Relaxed crystal structures

Ag4PbP10 (R3m), relaxed in r2SCAN:
{"group": "R3m", "cell": {"a": 7.631, "c": 18.955}, "sites": [["Ag", "3a", 0, 0, 0], ["Ag", "9b", 0.1612, 0.8388, 0.2113], ["Pb", "3a", 0, 0, 0.4272], ["P", "3a", 0, 0, 0.8679], ["P", "9b", 0.1547, 0.8453, 0.8286], ["P", "9b", 0.1567, 0.8433, 0.7133], ["P", "9b", 0.1779, 0.8221, 0.3398]]}

Cs2PbP2 (Ibam), relaxed in r2SCAN:
{"group": "Ibam", "cell": {"a": 7.71, "b": 14.582, "c": 7.011}, "sites": [["Cs", "8j", 0.159, 0.3527, 0], ["Pb", "4a", 0, 0, 0.25], ["P", "8j", 0.1772, 0.0984, 0]]}

Cs3AgPb9 (P-62m), relaxed in r2SCAN:
{"group": "P-62m", "cell": {"a": 8.978, "c": 8.245}, "sites": [["Cs", "3f", 0.4147, 0, 0], ["Ag", "1a", 0, 0, 0], ["Pb", "3g", 0.332, 0, 0.5], ["Pb", "6i", 0.7869, 0, 0.2909]]}

Rb2Ag3P2 (P-3m1), relaxed in r2SCAN:
{"group": "P-3m1", "cell": {"a": 6.202, "c": 12.804}, "sites": [["Rb", "2d", "2/3", "1/3", 0.0493], ["Rb", "2d", "2/3", "1/3", 0.3926], ["Ag", "6i", 0.1747, 0.8253, 0.2046], ["P", "2c", 0, 0, 0.0863], ["P", "2d", "1/3", "2/3", 0.3379]]}

Rb2Ag3P2 (P3m1), relaxed in r2SCAN:
{"group": "P3m1", "cell": {"a": 6.28, "c": 11.997}, "sites": [["Rb", "1c", "2/3", "1/3", 0.025], ["Rb", "1c", "2/3", "1/3", 0.3555], ["Rb", "1b", "1/3", "2/3", 0.637], ["Rb", "1a", 0, 0, 0.4897], ["Ag", "3d", 0.1772, 0.8228, 0.1997], ["Ag", "3d", 0.8247, 0.1753, 0.7764], ["P", "1a", 0, 0, 0.081], ["P", "1a", 0, 0, 0.8969], ["P", "1b", "1/3", "2/3", 0.3458], ["P", "1c", "2/3", "1/3", 0.6324]]}

Cs3Ag3P2 (R-3m), relaxed in r2SCAN:
{"group": "R-3m", "cell": {"a": 6.396, "c": 21.571}, "sites": [["Cs", "3b", 0, 0, 0.5], ["Cs", "6c", 0, 0, 0.0928], ["Ag", "9e", 0.5, 0, 0], ["P", "6c", 0, 0, 0.2589]]}

Ba4AgPbP (I212121), relaxed in r2SCAN:
{"group": "I2_12_12_1", "cell": {"a": 10.211, "b": 10.259, "c": 10.428}, "sites": [["Ag", "4a", 0.3847, 0, 0.25], ["Pb", "4b", 0.25, 0.3608, 0], ["P", "4c", 0, 0.25, 0.3952], ["Ba", "8d", 0.0621, 0.0657, 0.08], ["Ba", "8d", 0.3025, 0.3176, 0.3317]]}

Ba8PbP4 (I-4), relaxed in r2SCAN:
{"group": "I-4", "cell": {"a": 9.918, "c": 10.161}, "sites": [["Pb", "2a", 0, 0, 0], ["P", "8g", 0.3745, 0.7482, 0.8774], ["Ba", "8g", 0.0709, 0.8211, 0.6823], ["Ba", "8g", 0.3227, 0.0713, 0.9222]]}
